Relaxed structures from a DFT study of Mo(CO) adsorbed on Si-terminated Mo5Si3(110)

They can include metastable forms and reference structures, such as a clean host or a free molecule. Learned potentials proposed many of the starting structures, and made any amorphous part.

A slab (CMo31OSi24), relaxed in rev-vdW-DF2 with the first 21 atoms held:
57
Lattice="10.0396 0 0 -0.743 10.012 0 0 0 22.5" pbc="T T F"
Si 9.141 0.834 6
Si 7.344 2.503 6
Si 5.547 4.172 6
Si 3.75 5.84 6
Si 1.953 7.509 6
Si 0.156 9.178 6
Mo 6.842 0.161 7.01
Mo 1.4 1.508 7.01
Mo 3.248 3.498 7.01
Mo 7.846 4.845 7.01
Mo -0.346 6.835 7.01
Mo 4.251 8.183 7.01
Si 4.121 0.834 7.129
Si 0.527 4.172 7.129
Si 6.973 7.509 7.129
Mo 8.93 2.409 8.058
Mo 5.758 2.597 8.058
Mo 5.335 5.746 8.058
Mo 2.164 5.935 8.058
Mo 1.741 9.083 8.058
Mo 8.61 9.272 8.058
Mo 5.006 0.006 9.426
Si 0.785 0.82 9.372
Si 7.462 0.823 9.375
Mo 3.253 1.646 9.427
Mo 1.432 3.336 9.392
Si 3.876 4.181 9.397
Si 7.203 4.186 9.402
Mo 7.852 6.678 9.437
Si 0.275 7.495 9.397
Si 3.622 7.499 9.379
Mo 6.093 8.322 9.419
Mo -0.359 4.986 9.466
Mo 8.921 2.385 10.724
Mo 5.76 2.593 10.735
Mo 2.149 5.924 10.75
Mo 1.747 9.088 10.74
Mo 8.616 9.249 10.732
Mo 5.347 5.743 10.78
Mo 6.855 0.155 11.741
Mo 1.437 1.466 11.724
Si 0.595 3.987 11.712
Mo 4.281 8.187 11.725
Si 4.142 0.82 11.839
Mo 3.277 3.459 11.763
Mo -0.349 6.858 11.815
Si 6.944 7.535 11.79
Mo 7.87 4.82 11.876
Si 9.156 0.827 12.762
Si 7.357 2.465 12.769
Si 5.548 4.139 12.804
Si 2.042 7.576 12.833
Si 0.144 9.182 12.802
Si 3.786 5.858 12.859
C 9.218 5.425 13.35
Mo 1.424 5.317 13.494
O -0.366 5.244 14.542

A slab (CMo31OSi24), relaxed in rev-vdW-DF2 with the first 21 atoms held:
57
Lattice="10.0396 0 0 -0.743 10.012 0 0 0 22.5" pbc="T T F"
Si 9.141 0.834 6
Si 7.344 2.503 6
Si 5.547 4.172 6
Si 3.75 5.84 6
Si 1.953 7.509 6
Si 0.156 9.178 6
Mo 6.842 0.161 7.01
Mo 1.4 1.508 7.01
Mo 3.248 3.498 7.01
Mo 7.846 4.845 7.01
Mo -0.346 6.835 7.01
Mo 4.251 8.183 7.01
Si 4.121 0.834 7.129
Si 0.527 4.172 7.129
Si 6.973 7.509 7.129
Mo 8.93 2.409 8.058
Mo 5.758 2.597 8.058
Mo 5.335 5.746 8.058
Mo 2.164 5.935 8.058
Mo 1.741 9.083 8.058
Mo 8.61 9.272 8.058
Mo 4.996 0.017 9.419
Si 0.79 0.818 9.401
Si 7.456 0.828 9.375
Mo 3.227 1.649 9.437
Si 3.86 4.167 9.397
Si 7.205 4.18 9.373
Mo 9.666 5.012 9.392
Mo 7.846 6.703 9.427
Si 0.289 7.512 9.397
Si 3.617 7.503 9.379
Mo 6.081 8.33 9.426
Mo 1.405 3.348 9.466
Mo 8.907 2.398 10.724
Mo 5.735 2.601 10.732
Mo 5.34 5.751 10.74
Mo 2.155 5.919 10.75
Mo 8.605 9.273 10.735
Mo 1.738 9.095 10.781
Mo 6.836 0.173 11.741
Si 0.34 4.224 11.713
Mo 7.802 4.878 11.725
Mo 4.253 8.212 11.725
Si 4.149 0.808 11.791
Mo 3.27 3.496 11.814
Mo -0.387 6.861 11.763
Si 6.957 7.528 11.839
Mo 1.373 1.53 11.875
Si 9.103 0.844 12.769
Si 7.336 2.517 12.762
Si 5.553 4.16 12.801
Si 3.81 5.934 12.833
Si 0.123 9.176 12.804
Si 1.967 7.546 12.859
C 1.878 2.917 13.352
Mo 1.606 5.149 13.494
O 1.664 3.358 14.543
